Relaxed structures from a DFT study of an O vacancy holding one H in amorphous In-Ga-Zn oxide (In:Ga:Zn = 1:3:2)

They can include metastable forms and reference structures, such as a clean host or a free molecule. Learned potentials proposed many of the starting structures, and made any amorphous part.

A periodic cell (Ga36HIn12O95Zn24, charge +1), relaxed in r2SCAN:
168
Lattice="12.777 0 0 0 12.777 0 0 0 12.777" pbc="T T T"
O 7.439 0.818 0.006
O 10.223 9.051 0.051
Ga 6.814 2.558 0.326
O 2.75 7.213 0.338
O 0.493 9.504 0.298
O 10.341 1.199 0.371
O 8.744 11.296 0.355
O 0.607 12.693 0.381
Ga 2.444 5.198 0.729
O 5.166 8.397 0.739
O 3.624 0.936 1.014
O 3.118 10.173 1.022
O 1.519 3.128 1.085
Zn 1.266 11.029 1.167
O 9.803 6.308 1.287
O 5.778 11.391 1.294
Ga 7.382 12.239 1.255
Zn 8.29 5.077 1.419
Zn 1.673 1.111 1.495
In 11.786 5.849 1.493
Ga 6.818 7.872 1.564
Ga 3.509 8.495 1.609
O 6.662 6.021 1.653
Zn 4.208 2.747 1.831
O 3.834 4.698 1.79
Zn 11.412 0.606 1.929
O 1.034 5.567 1.945
In 9.757 9.997 1.891
O 6.197 2.557 2.068
O 11.327 11.465 2.217
In 3.99 11.912 2.26
O 8.057 8.947 2.546
Ga 0.555 3.499 2.648
O 0.224 1.638 2.819
O 1.893 12.105 2.817
O 8.631 3.853 2.892
O 8.03 11.966 2.944
In 5.042 5.88 3.062
O 3.36 7.478 3.096
O 11.524 4.15 3.193
O 11.136 9.043 3.231
O 10.252 1.264 3.411
O 6.022 7.79 3.514
Ga 10.079 3.012 3.551
Ga 7.016 3.196 3.572
O 3.35 2.403 3.653
O 3.739 10.271 3.652
Ga 11.802 10.686 3.815
O 5.191 12.723 3.792
In 1.688 6.479 3.917
O 12.323 6.684 3.888
Ga 6.636 11.708 4.129
O 1.117 4.234 4.258
O 5.999 4.517 4.316
Zn 0.964 0.785 4.357
Ga 7.546 8.571 4.378
Zn 4.59 8.785 4.396
Zn 9.251 12.762 4.373
Ga 2.321 11.06 4.491
Ga 10.905 7.864 4.646
Ga 2.89 3.77 4.747
O 0.607 10.376 4.654
Zn 4.14 1.114 4.905
Ga 11.897 5.148 4.895
O 3.508 5.49 4.89
O 7.699 2.211 4.954
O 10.56 11.429 5.023
O 9.226 8.735 5.14
O 6.571 10.095 5.077
O 10.298 6.152 5.258
O 2.46 0.029 5.383
H 10.17 3.221 5.387
O 7.616 12.417 5.587
O 1.566 7.305 5.838
O 12.569 1.326 5.872
O 7.282 7.219 5.956
Zn 6.338 5.154 6.05
Ga 8.745 3.124 6.212
O 4.525 8.147 6.196
Zn 0.786 9.054 6.157
Ga 10.061 10.117 6.23
O 5.217 1.945 6.277
O 11.483 8.808 6.269
O 2.694 10.429 6.3
O 2.45 3.151 6.433
Ga 6.826 1.095 6.547
O 12.39 4.397 6.538
Ga 8.958 6.455 6.512
Ga 0.634 2.816 6.629
O 8.159 4.772 6.657
In 3.241 6.487 6.862
Ga 6.974 10.949 6.856
Ga 6.082 7.829 7.231
Ga 2.402 12.11 7.211
Ga 11.901 0.318 7.321
O 8.649 10.408 7.398
O 8.195 1.938 7.481
O 5.269 5.846 7.527
Ga 3.843 9.533 7.47
Zn 3.969 2.585 7.579
O 5.799 9.727 7.777
O 11.068 11.418 7.805
O 6.304 12.452 7.781
O 0.686 12.191 7.873
O 9.61 7.166 8.028
O 3.211 0.791 8.114
O 0.712 9.205 8.121
Zn 11.308 8.054 8.199
Zn 0.248 5.12 8.255
O 10.803 1.389 8.355
O 0.532 2.338 8.402
O 3.177 8.093 8.399
O 2.083 5.75 8.56
O 3.438 11.025 8.646
Ga 12.613 10.694 8.757
Zn 4.735 12.514 8.879
O 6.574 7.593 9.022
Ga 1.453 7.658 9.022
Zn 8.935 1.512 9.194
O 12.482 6.817 9.16
Zn 1.958 1.54 9.348
O 4.263 3.487 9.272
In 9.514 10.857 9.285
Ga 5.873 5.876 9.353
Ga 11.668 2.534 9.499
Zn 8.536 7.287 9.634
O 11.242 9.56 9.642
O 7.537 5.294 9.838
Zn 6.261 9.46 9.783
O 12.447 4.18 9.94
Zn 3.082 4.928 10.095
O 8.372 9.316 10.095
O 7.183 2.38 10.227
O 9.872 3.029 10.376
In 2.609 10.266 10.421
O 0.64 11.227 10.44
O 8.805 12.648 10.353
O 5.021 0.763 10.544
Ga 5.358 2.64 10.456
Ga 8.21 3.871 10.679
O 4.643 5.931 10.679
O 1.551 8.446 10.718
O 4.446 9.143 10.842
In 11.645 5.788 10.934
Zn 6.87 0.092 10.954
O 12.365 1.621 10.987
O 9.751 6.558 11.05
O 2.312 1.795 11.173
O 6.514 10.948 11.171
O 11.082 11.726 11.495
Ga 12.707 12.662 11.485
O 1.994 4.882 11.735
In 11.78 9.733 11.659
O 3.394 11.725 11.688
Zn 4.455 7.433 11.779
Ga 3.639 0.756 11.915
In 0.746 3.197 11.876
Zn 8.056 9.836 11.928
Ga 9.607 12.668 12.117
O 5.202 2.854 12.271
Zn 10.265 2.95 12.411
Ga 1.179 7.908 12.439
In 4.921 10.416 12.446
O 12.395 6.963 12.49
O 8.246 3.721 12.612
Ga 9.41 7.402 12.632
O 11.69 4.247 12.692
O 7.689 8.061 12.668

A periodic cell (Ga36HIn12O95Zn24, charge +1), relaxed in HSE06:
168
Lattice="12.777 0 0 0 12.777 0 0 0 12.777" pbc="T T T"
O 7.43 0.812 0.022
O 10.255 9.043 0.064
Ga 6.815 2.553 0.335
O 2.749 7.208 0.309
O 0.498 9.496 0.269
O 10.332 1.192 0.376
O 8.748 11.288 0.358
O 0.637 12.678 0.372
Ga 2.435 5.205 0.734
O 5.179 8.382 0.72
O 3.625 0.923 1.015
O 3.139 10.145 1.027
O 1.478 3.115 1.113
Zn 1.307 11.014 1.133
O 9.839 6.29 1.26
O 5.771 11.385 1.278
Ga 7.378 12.223 1.253
Zn 8.306 5.079 1.42
In 11.81 5.805 1.43
Zn 1.673 1.084 1.528
Ga 6.828 7.874 1.554
Ga 3.522 8.461 1.581
O 6.678 6.03 1.655
Zn 4.214 2.747 1.83
O 3.834 4.705 1.778
O 1.033 5.605 1.936
In 9.764 9.973 1.887
Zn 11.369 0.601 1.956
O 6.203 2.576 2.076
O 11.284 11.459 2.243
In 3.999 11.891 2.26
O 8.059 8.951 2.542
Ga 0.532 3.455 2.677
O 0.214 1.602 2.849
O 1.921 12.088 2.799
O 8.63 3.866 2.906
O 8.007 11.977 2.946
In 5.051 5.878 3.034
O 3.367 7.457 3.071
O 11.525 4.134 3.204
O 11.131 9.034 3.238
O 10.233 1.279 3.436
O 6.019 7.792 3.503
Ga 10.062 3.023 3.585
Ga 7.012 3.219 3.578
O 3.361 2.424 3.655
O 3.738 10.268 3.664
Ga 11.786 10.673 3.825
O 5.177 12.706 3.79
In 1.694 6.478 3.916
O 12.347 6.679 3.93
Ga 6.63 11.717 4.137
O 1.117 4.24 4.241
O 5.996 4.545 4.308
Zn 0.931 0.773 4.404
Ga 7.532 8.572 4.367
Zn 4.566 8.757 4.381
Zn 9.247 12.747 4.371
Ga 2.322 11.066 4.483
Ga 10.923 7.841 4.64
Ga 2.879 3.776 4.75
O 0.598 10.409 4.655
Zn 4.136 1.117 4.89
Ga 11.904 5.141 4.895
O 3.489 5.492 4.903
O 7.688 2.244 4.965
O 10.532 11.398 5.027
O 9.216 8.684 5.128
O 6.599 10.104 5.079
O 10.304 6.141 5.257
O 2.451 0.028 5.378
H 10.167 3.239 5.405
O 7.602 12.433 5.589
O 1.602 7.343 5.813
O 12.554 1.332 5.907
Zn 6.351 5.199 6.038
O 7.275 7.224 5.958
Zn 0.784 9.069 6.149
Ga 8.723 3.142 6.227
O 4.53 8.159 6.197
Ga 10.021 10.068 6.191
O 5.214 1.924 6.279
O 11.47 8.812 6.254
O 2.695 10.443 6.3
O 2.438 3.132 6.421
O 12.406 4.398 6.534
Ga 8.964 6.475 6.498
Ga 6.824 1.098 6.56
Ga 0.63 2.815 6.653
O 8.163 4.796 6.659
In 3.243 6.508 6.855
Ga 6.979 10.956 6.855
Ga 6.08 7.84 7.231
Ga 2.398 12.112 7.206
Ga 11.904 0.338 7.366
O 8.66 10.417 7.386
O 8.188 1.947 7.487
O 5.266 5.863 7.527
Ga 3.844 9.544 7.459
Zn 3.962 2.576 7.569
O 5.801 9.733 7.769
O 6.313 12.449 7.789
O 11.073 11.46 7.863
O 0.692 12.196 7.873
O 9.614 7.195 8.009
O 3.212 0.781 8.111
O 0.68 9.209 8.115
Zn 11.318 8.075 8.202
Zn 0.255 5.132 8.252
O 10.802 1.427 8.364
O 0.535 2.337 8.421
O 3.164 8.111 8.377
O 2.089 5.768 8.549
O 3.439 11.023 8.645
Ga 12.612 10.71 8.768
Zn 4.735 12.516 8.879
O 6.586 7.601 9.014
Ga 1.45 7.671 9.007
Zn 8.937 1.519 9.202
O 12.487 6.825 9.151
O 4.236 3.446 9.285
Ga 5.888 5.89 9.342
In 9.521 10.863 9.272
Zn 1.968 1.532 9.352
Ga 11.668 2.549 9.517
Zn 8.549 7.301 9.62
O 11.244 9.576 9.66
O 7.534 5.291 9.846
Zn 6.263 9.469 9.776
O 12.431 4.196 9.925
Zn 3.087 4.923 10.087
O 8.377 9.341 10.086
O 7.167 2.378 10.231
O 9.857 3.037 10.383
In 2.615 10.267 10.408
O 0.652 11.243 10.435
O 8.816 12.639 10.362
Ga 5.343 2.624 10.472
O 5.01 0.749 10.566
Ga 8.19 3.864 10.687
O 4.648 5.931 10.652
O 1.576 8.45 10.7
O 4.449 9.148 10.836
In 11.642 5.796 10.905
Zn 6.874 0.089 10.975
O 12.36 1.634 11.005
O 9.769 6.581 11.039
O 2.292 1.76 11.187
O 6.507 10.943 11.181
O 11.103 11.739 11.515
Ga 12.723 12.673 11.49
O 2.011 4.839 11.746
In 11.776 9.758 11.663
O 3.386 11.698 11.697
Zn 4.45 7.432 11.75
Ga 3.618 0.725 11.925
In 0.752 3.182 11.899
Zn 8.051 9.84 11.921
Ga 9.616 12.655 12.123
O 5.215 2.865 12.278
Zn 10.258 2.938 12.4
Ga 1.181 7.907 12.41
In 4.918 10.405 12.443
O 12.419 6.935 12.456
O 8.241 3.715 12.615
Ga 9.434 7.406 12.627
O 11.696 4.232 12.67
O 7.721 8.067 12.676

A periodic cell (Ga36HIn12O95Zn24, net moment 1 μB), relaxed in r2SCAN:
168
Lattice="12.777 0 0 0 12.777 0 0 0 12.777" pbc="T T T"
O 7.444 0.822 0.037
O 10.225 9.054 0.043
O 2.806 7.203 0.247
Ga 6.858 2.573 0.347
O 0.534 9.456 0.279
O 0.777 12.641 0.268
O 10.365 1.19 0.369
O 8.751 11.289 0.371
Ga 2.44 5.172 0.704
O 5.185 8.374 0.717
O 3.658 0.911 0.98
O 1.521 3.141 1.017
O 3.169 10.137 1.02
Zn 1.339 10.987 1.109
O 9.82 6.315 1.243
In 11.803 5.772 1.306
O 5.812 11.364 1.29
Ga 7.401 12.245 1.279
Zn 8.315 5.091 1.448
Zn 1.715 1.059 1.475
O 6.665 6.014 1.649
Ga 6.825 7.863 1.559
Ga 3.516 8.434 1.569
Zn 4.278 2.742 1.783
O 3.834 4.683 1.766
O 1.054 5.796 1.816
In 9.773 9.975 1.899
Zn 11.294 0.662 2.03
O 6.274 2.577 2.103
O 11.279 11.505 2.231
O 11.524 3.902 2.324
In 4.033 11.889 2.26
Ga 0.498 3.35 2.545
O 8.05 8.955 2.536
O 0.252 1.5 2.775
O 1.94 12.062 2.778
O 8.67 3.959 2.985
In 5.027 5.865 3.048
O 8.066 12.032 2.967
O 3.329 7.451 3.075
O 11.191 9.052 3.239
O 10.242 1.439 3.503
Ga 10.255 3.233 3.51
O 6.018 7.788 3.502
O 3.368 2.369 3.583
Ga 7.093 3.213 3.624
O 3.771 10.278 3.668
Ga 11.78 10.729 3.825
O 5.223 12.742 3.777
In 1.563 6.409 3.859
O 12.174 6.518 3.94
O 1.078 4.157 4.086
Ga 6.673 11.745 4.145
O 5.967 4.495 4.305
Zn 4.532 8.723 4.348
Zn 9.249 0.131 4.429
Zn 0.961 0.73 4.357
Ga 7.527 8.6 4.384
Ga 2.333 11.054 4.468
Ga 10.86 7.868 4.648
Ga 2.828 3.727 4.654
O 0.591 10.448 4.667
O 3.432 5.451 4.85
Zn 4.149 1.128 4.875
Ga 11.601 5.07 5.004
O 10.567 11.516 5.04
O 7.716 2.263 5.059
O 9.227 8.865 5.063
O 6.57 10.133 5.078
O 2.481 0.024 5.363
O 10.154 6.235 5.353
O 7.628 12.459 5.613
O 1.55 7.337 5.746
O 12.551 1.296 5.832
H 10.25 3.153 5.972
O 7.282 7.303 5.952
Zn 6.232 5.004 6.077
Zn 0.764 9.067 6.117
O 4.504 8.135 6.164
Ga 10.049 10.175 6.214
O 5.185 1.977 6.265
O 11.457 8.83 6.258
O 2.691 10.421 6.278
O 2.418 3.115 6.363
Ga 8.757 3.121 6.392
O 12.443 4.402 6.533
Ga 6.788 1.119 6.566
Ga 0.608 2.786 6.591
Ga 8.829 6.434 6.602
O 8.027 4.769 6.743
In 3.202 6.49 6.786
Ga 6.953 10.948 6.852
Ga 6.046 7.808 7.216
Ga 2.405 12.099 7.187
Ga 11.896 0.303 7.297
Ga 3.841 9.531 7.439
O 8.635 10.428 7.401
O 5.227 5.836 7.503
O 8.034 1.972 7.628
Zn 3.923 2.585 7.57
O 6.234 12.436 7.747
O 5.786 9.703 7.767
O 11.061 11.394 7.798
O 0.68 12.157 7.825
O 3.201 0.781 8.103
O 9.577 7.155 8.068
Zn 11.273 8.055 8.15
O 0.714 9.197 8.082
Zn 0.276 5.128 8.198
O 10.761 1.328 8.341
O 0.487 2.222 8.339
O 3.17 8.09 8.362
O 2.098 5.751 8.517
O 3.435 11.018 8.625
Ga 12.609 10.672 8.73
Zn 4.717 12.516 8.907
O 6.562 7.555 9.002
Ga 1.447 7.655 8.978
O 12.476 6.819 9.076
Zn 8.921 1.462 9.225
Zn 1.909 1.482 9.323
O 4.283 3.481 9.267
Ga 5.869 5.83 9.321
In 9.514 10.837 9.286
Ga 11.642 2.5 9.453
O 11.236 9.536 9.63
Zn 8.496 7.292 9.656
O 12.437 4.153 9.803
O 7.516 5.24 9.841
Zn 6.256 9.453 9.767
Zn 3.087 4.933 10.059
O 8.34 9.318 10.094
O 7.156 2.333 10.342
O 9.858 2.988 10.351
In 2.618 10.218 10.382
O 0.651 11.197 10.393
O 8.825 12.612 10.387
Ga 5.326 2.646 10.516
O 4.992 0.767 10.576
Ga 8.206 3.834 10.695
O 4.651 5.909 10.654
O 1.552 8.418 10.68
In 11.607 5.776 10.796
O 4.475 9.125 10.814
O 12.375 1.586 10.935
Zn 6.872 0.123 10.997
O 9.724 6.558 11.021
O 2.325 1.793 11.125
O 6.51 10.97 11.164
O 11.119 11.682 11.524
Ga 12.729 12.627 11.453
In 11.808 9.666 11.646
O 1.999 4.878 11.691
Zn 4.479 7.413 11.748
O 3.394 11.664 11.654
In 0.753 3.191 11.796
Ga 3.579 0.686 11.895
Zn 8.043 9.852 11.932
Ga 9.65 12.632 12.135
O 5.234 2.921 12.329
O 12.356 7 12.335
Zn 10.297 2.946 12.412
O 11.706 4.279 12.424
Ga 1.194 7.846 12.403
In 4.939 10.389 12.44
O 8.3 3.722 12.632
Ga 9.411 7.406 12.605
O 7.691 8.067 12.655

A periodic cell (Ga36HIn12O95Zn24, net moment 1 μB), relaxed in HSE06:
168
Lattice="12.777 0 0 0 12.777 0 0 0 12.777" pbc="T T T"
O 7.426 0.814 0.049
O 10.256 9.046 0.056
O 2.795 7.196 0.231
O 0.529 9.455 0.248
O 0.776 12.634 0.276
O 10.349 1.183 0.372
Ga 6.847 2.565 0.353
O 8.755 11.283 0.368
Ga 2.433 5.174 0.71
O 5.195 8.357 0.701
O 3.66 0.896 0.986
O 1.508 3.123 1.039
O 3.18 10.106 1.017
Zn 1.365 10.975 1.083
O 9.851 6.293 1.215
In 11.822 5.725 1.27
O 5.805 11.351 1.276
Ga 7.395 12.226 1.272
Zn 8.331 5.088 1.45
Zn 1.717 1.03 1.507
Ga 6.837 7.867 1.546
Ga 3.528 8.404 1.549
O 6.685 6.025 1.647
O 3.841 4.691 1.748
Zn 4.27 2.74 1.792
O 1.054 5.793 1.826
In 9.779 9.954 1.892
Zn 11.274 0.65 2.037
O 6.269 2.6 2.107
O 11.526 3.899 2.344
O 11.245 11.491 2.251
In 4.038 11.859 2.255
O 8.053 8.96 2.529
Ga 0.49 3.327 2.565
O 0.247 1.481 2.799
O 1.962 12.042 2.755
O 8.67 3.96 2.994
In 5.041 5.864 3.012
O 8.039 12.042 2.963
O 3.344 7.422 3.053
O 11.177 9.038 3.246
O 10.234 1.437 3.512
Ga 10.247 3.227 3.518
O 6.019 7.791 3.491
O 3.372 2.393 3.595
Ga 7.082 3.238 3.627
O 3.756 10.262 3.668
Ga 11.765 10.708 3.831
O 5.2 12.713 3.773
In 1.576 6.403 3.865
O 12.208 6.525 3.989
O 1.069 4.154 4.092
Ga 6.665 11.752 4.148
O 5.973 4.539 4.296
Zn 4.513 8.699 4.337
Zn 9.25 0.106 4.417
Zn 0.915 0.736 4.404
Ga 7.515 8.598 4.371
Ga 2.328 11.059 4.455
Ga 10.874 7.847 4.648
Ga 2.81 3.731 4.673
O 0.584 10.463 4.658
Zn 4.138 1.121 4.857
O 3.408 5.45 4.873
Ga 11.625 5.069 5.014
O 10.54 11.476 5.035
O 7.683 2.292 5.065
O 9.212 8.808 5.063
O 6.596 10.14 5.078
O 10.165 6.22 5.347
O 2.457 0.022 5.351
O 7.616 12.472 5.607
O 1.584 7.369 5.725
O 12.527 1.308 5.872
H 10.229 3.161 5.909
O 7.268 7.284 5.954
Zn 6.277 5.105 6.05
Zn 0.762 9.078 6.111
O 4.511 8.147 6.166
O 11.445 8.835 6.247
Ga 10.014 10.131 6.182
O 5.17 1.935 6.266
O 2.695 10.438 6.274
O 2.399 3.098 6.369
Ga 8.739 3.136 6.383
O 12.445 4.402 6.549
Ga 6.787 1.124 6.568
Ga 0.596 2.788 6.624
Ga 8.848 6.453 6.592
O 8.048 4.791 6.753
In 3.205 6.511 6.785
Ga 6.961 10.957 6.848
Ga 6.046 7.822 7.22
Ga 2.399 12.101 7.177
Ga 11.902 0.332 7.354
Ga 3.841 9.542 7.429
O 8.646 10.44 7.389
O 5.233 5.864 7.507
O 8.039 1.976 7.616
Zn 3.919 2.573 7.56
O 5.789 9.711 7.758
O 11.067 11.437 7.847
O 0.686 12.163 7.826
O 6.254 12.434 7.756
O 9.584 7.197 8.048
O 3.198 0.767 8.097
O 0.682 9.201 8.078
Zn 0.281 5.147 8.206
Zn 11.291 8.076 8.162
O 3.157 8.108 8.34
O 10.756 1.369 8.36
O 0.481 2.209 8.365
O 2.104 5.771 8.511
O 3.435 11.014 8.625
Ga 12.611 10.69 8.74
Zn 4.718 12.517 8.892
O 6.58 7.573 8.999
Ga 1.447 7.672 8.972
O 12.484 6.831 9.087
Zn 8.914 1.478 9.229
Zn 1.915 1.462 9.327
O 4.254 3.442 9.277
Ga 5.888 5.855 9.316
In 9.522 10.851 9.27
Ga 11.636 2.518 9.48
Zn 8.519 7.316 9.646
O 11.241 9.559 9.648
O 12.419 4.169 9.791
Zn 6.259 9.464 9.76
O 7.517 5.248 9.855
Zn 3.094 4.926 10.051
O 8.355 9.347 10.085
O 7.145 2.339 10.331
O 9.842 3.001 10.365
In 2.624 10.231 10.377
O 0.663 11.223 10.39
O 8.829 12.609 10.389
Ga 5.317 2.627 10.515
O 4.988 0.75 10.582
O 4.656 5.912 10.629
Ga 8.187 3.834 10.704
O 1.578 8.432 10.668
In 11.615 5.774 10.794
O 4.473 9.131 10.81
Zn 6.871 0.112 11.009
O 12.367 1.603 10.961
O 9.754 6.584 11.01
O 2.305 1.749 11.139
O 6.503 10.958 11.173
O 11.133 11.701 11.533
Ga 12.741 12.643 11.461
In 11.798 9.703 11.649
O 2.016 4.837 11.702
Zn 4.465 7.413 11.724
O 3.393 11.649 11.67
In 0.768 3.17 11.825
Ga 3.579 0.672 11.908
Zn 8.043 9.855 11.924
Ga 9.651 12.625 12.135
O 5.234 2.907 12.322
O 12.389 6.959 12.331
Zn 10.29 2.933 12.4
O 11.717 4.257 12.413
Ga 1.193 7.854 12.379
In 4.933 10.375 12.436
O 8.283 3.713 12.634
Ga 9.438 7.407 12.602
O 7.724 8.072 12.66

A periodic cell (Ga36HIn12O95Zn24, charge -1), relaxed in r2SCAN:
168
Lattice="12.777 0 0 0 12.777 0 0 0 12.777" pbc="T T T"
O 10.232 9.061 0.046
O 7.453 0.821 0.054
O 2.826 7.191 0.22
O 0.855 12.632 0.224
O 10.39 1.182 0.348
O 0.558 9.436 0.275
Ga 6.88 2.573 0.375
O 8.758 11.286 0.376
Ga 2.426 5.13 0.705
O 5.193 8.363 0.71
O 3.666 0.893 0.966
O 1.527 3.15 0.989
O 3.191 10.12 1.029
Zn 1.367 10.974 1.088
O 9.824 6.317 1.237
In 11.793 5.723 1.275
O 5.827 11.353 1.29
Ga 7.413 12.244 1.29
Zn 1.735 1.039 1.492
Zn 8.316 5.096 1.456
O 6.663 6.02 1.646
Ga 6.83 7.867 1.564
Ga 3.518 8.402 1.554
Zn 4.313 2.734 1.774
O 3.834 4.674 1.763
O 1.045 5.871 1.752
In 9.787 9.976 1.909
Zn 11.238 0.7 2.065
O 6.3 2.549 2.134
O 11.501 3.765 2.096
O 11.278 11.527 2.228
In 4.055 11.877 2.266
Ga 0.454 3.309 2.501
O 8.053 8.964 2.535
O 0.272 1.465 2.771
O 1.962 12.046 2.763
O 8.701 3.904 2.898
O 8.086 12.051 2.974
In 5.029 5.856 3.05
O 3.317 7.432 3.07
O 11.22 9.071 3.245
O 10.231 1.504 3.51
O 6.023 7.797 3.503
O 3.393 2.351 3.561
Ga 7.171 3.215 3.635
Ga 10.344 3.333 3.571
O 3.785 10.281 3.684
In 1.494 6.383 3.845
Ga 11.78 10.758 3.826
O 5.235 12.747 3.781
O 12.116 6.477 3.926
O 1.125 4.159 3.976
Ga 6.701 11.777 4.156
O 5.993 4.48 4.283
Zn 4.506 8.693 4.331
Zn 9.272 0.2 4.45
Zn 0.953 0.729 4.377
Ga 7.532 8.63 4.393
Ga 2.341 11.06 4.463
Ga 2.827 3.715 4.614
Ga 10.874 7.868 4.649
O 0.59 10.487 4.679
Zn 4.162 1.138 4.874
O 3.442 5.434 4.853
Ga 11.42 4.972 4.958
O 9.246 8.925 5.032
O 10.58 11.555 5.043
O 7.8 2.352 5.143
O 6.584 10.169 5.086
O 2.489 0.029 5.359
O 10.139 6.303 5.418
O 7.646 12.512 5.616
O 1.562 7.363 5.707
O 12.535 1.29 5.831
O 7.293 7.384 5.957
Zn 6.168 4.906 6.083
Zn 0.761 9.077 6.109
O 5.195 2.026 6.25
O 4.498 8.137 6.159
Ga 10.06 10.206 6.208
O 2.405 3.086 6.323
O 11.465 8.85 6.26
O 2.698 10.428 6.277
O 12.498 4.448 6.459
Ga 6.794 1.155 6.575
Ga 0.58 2.809 6.564
Ga 8.771 3.183 6.555
Ga 8.792 6.466 6.622
H 10.292 3.232 6.663
O 7.957 4.822 6.776
In 3.189 6.49 6.762
Ga 6.946 10.957 6.853
Ga 6.033 7.799 7.213
Ga 2.415 12.1 7.184
Ga 11.915 0.306 7.315
Ga 3.843 9.531 7.436
O 8.636 10.465 7.397
O 5.212 5.826 7.489
Zn 3.905 2.587 7.563
O 7.946 2.005 7.722
O 6.193 12.442 7.709
O 5.786 9.699 7.77
O 11.079 11.369 7.783
O 0.697 12.156 7.841
O 3.2 0.786 8.103
Zn 0.249 5.149 8.138
O 9.551 7.176 8.093
Zn 11.251 8.055 8.124
O 0.744 9.204 8.078
O 0.443 2.187 8.3
O 10.754 1.233 8.412
O 3.177 8.087 8.358
O 2.088 5.751 8.499
O 3.441 11.018 8.627
Ga 12.616 10.659 8.728
Zn 4.714 12.523 8.919
O 12.469 6.831 9.041
O 6.552 7.535 8.998
Ga 1.449 7.648 8.967
Zn 8.913 1.432 9.245
Zn 1.863 1.463 9.301
O 4.298 3.48 9.266
Ga 5.868 5.8 9.305
In 9.525 10.83 9.283
Ga 11.609 2.495 9.449
O 11.239 9.525 9.63
O 12.409 4.156 9.729
Zn 8.474 7.291 9.675
Zn 6.256 9.45 9.763
O 7.506 5.21 9.85
Zn 3.081 4.934 10.039
O 8.329 9.323 10.092
O 7.136 2.308 10.4
O 9.848 2.959 10.352
In 2.619 10.188 10.369
O 0.653 11.176 10.392
O 8.822 12.584 10.402
O 4.975 0.763 10.594
Ga 5.306 2.644 10.552
O 4.65 5.896 10.639
Ga 8.205 3.805 10.704
In 11.596 5.783 10.745
O 1.554 8.392 10.677
O 4.486 9.113 10.808
O 12.401 1.575 10.909
Zn 6.866 0.134 11.022
O 9.713 6.563 11.018
O 2.338 1.798 11.091
O 6.505 10.976 11.167
Ga 12.733 12.617 11.45
O 11.133 11.664 11.534
In 11.826 9.638 11.645
O 3.392 11.631 11.643
O 1.998 4.875 11.674
Zn 4.481 7.397 11.735
In 0.753 3.186 11.77
Ga 3.538 0.653 11.888
Zn 8.043 9.86 11.934
Ga 9.664 12.62 12.136
O 11.713 4.299 12.328
O 12.329 7.016 12.294
O 5.247 2.939 12.367
Ga 1.193 7.806 12.408
In 4.943 10.374 12.442
Zn 10.306 2.975 12.488
O 8.315 3.72 12.633
Ga 9.421 7.412 12.606
O 7.7 8.074 12.658
